Relaxed surfaces of Bi2SeS2 (R3m)

Miller indices refer to the conventional cell with roughly a = 4.1 Å, c = 28.5 Å. A slab's termination, or an adsorbate's site, needn't be the most stable one. Unless it was free, the lattice is the bulk crystal's, which may come from another functional.

A (0001) slab (4 Bi, 4 S and 2 Se atoms), relaxed in r2SCAN+rVV10 with the first 4 atoms held:
10
Lattice="4.056 0 0 -2.028 3.5126 0 0 0 30.6543" pbc="T T F"
Bi 0 0 12.333
Se 2.028 1.171 13.926
S 0 2.342 16.729
Bi 0 0 18.144
S 0 0 7.239
Bi 2.028 1.171 8.644
S 0 2.342 10.494
S 2.028 1.171 19.988
Bi 0 2.342 21.831
Se 0 0 23.427

A (11-20) slab (12 Bi, 12 S and 6 Se atoms), relaxed in r2SCAN+rVV10:
30
Lattice="7.0252 0 0 2.3417 9.4986 0 0 0 24.6" pbc="T T F"
Se 4.559 1.411 7.051
Bi 6.829 0.003 7.188
S 2.427 4.464 7.228
Bi 7.273 5.771 7.252
S 4.688 7.618 7.311
S 8.238 7.67 8.86
Bi 3.71 5.854 9.005
Bi 5.696 9.457 8.997
Se 1.015 1.521 9.069
S 6.052 4.465 9.089
Se 4.6 1.606 11.335
S 4.653 7.698 11.344
Bi 6.926 0.056 11.398
S 2.34 4.445 11.438
Bi 7.099 5.858 11.422
Bi 3.414 0.056 13.202
S 5.852 4.445 13.162
Bi 3.586 5.858 13.178
Se 1.087 1.606 13.265
S 8.166 7.698 13.256
Se 4.527 1.521 15.531
S 2.539 4.465 15.511
Bi 7.223 5.854 15.595
Bi 9.208 9.457 15.603
S 4.725 7.67 15.74
Bi 3.76 5.771 17.348
S 8.201 7.618 17.289
Bi 3.317 0.003 17.412
S 5.94 4.464 17.372
Se 1.046 1.411 17.549

A (0 1 -1 11) slab (12 Bi, 12 S and 6 Se atoms), relaxed in r2SCAN+rVV10 with the first 12 atoms held:
30
Lattice="4.056 0 0 2.028 16.0033 0 0 0 27.4932" pbc="T T F"
S 4.056 8.234 11.4
Bi 2.028 10.017 11.844
Se 4.056 2.801 11.924
S 4.056 12.045 12.621
Bi 2.028 14.09 13.422
S 2.028 5.407 13.485
Bi 4.056 7.19 13.929
Se 4.056 15.977 14.009
S 2.028 9.218 14.706
Bi 4.056 11.263 15.506
S 4.056 2.58 15.569
Se 2.028 13.151 16.093
S 4.056 13.822 7.312
Bi 2.028 15.686 7.895
S 2.028 1.543 8.526
S 2.028 10.929 9.274
Bi 4.056 3.959 9.367
Bi 4.056 12.711 9.661
Se 2.028 5.683 9.833
S 2.028 14.851 10.392
Bi 2.028 0.956 11.258
Bi 2.028 4.32 16.081
S 4.056 6.379 16.981
S 4.056 15.813 17.489
Bi 2.028 8.554 17.692
Bi 4.056 1.369 17.959
Se 4.056 10.431 18.231
S 2.028 3.671 18.8
Bi 4.056 5.527 19.467
Se 2.028 7.484 20.207

A (01-18) slab (12 Bi, 12 S and 6 Se atoms), relaxed in r2SCAN+rVV10 with the first 10 atoms held:
30
Lattice="4.056 0 0 0 13.3403 0 0 0 28.3319" pbc="T T F"
S 0 11.728 12.232
Bi 2.028 0.217 12.392
S 0 2.342 12.843
Bi 2.028 4.487 13.314
Se 0 6.443 13.599
S 2.028 9.261 14.733
Bi 0 11.091 14.893
S 2.028 13.216 15.344
Bi 0 2.021 15.815
Se 2.028 3.977 16.1
S 0 3.26 7.319
Bi 2.028 5.181 7.591
S 0 7.136 7.917
Bi 2.028 9.667 8.239
Se 0 11.441 8.46
S 2.028 0.755 9.713
Bi 0 2.564 9.834
S 2.028 4.804 10.186
Bi 0 7.035 10.675
Se 2.028 8.982 10.937
S 0 6.683 17.337
Bi 2.028 8.505 17.505
S 0 10.678 18.03
Bi 2.028 12.977 18.367
Se 0 1.558 18.636
S 2.028 4.285 19.616
Bi 0 5.901 19.868
S 2.028 8.322 20.255
Bi 0 10.283 20.618
Se 2.028 12.319 21.03
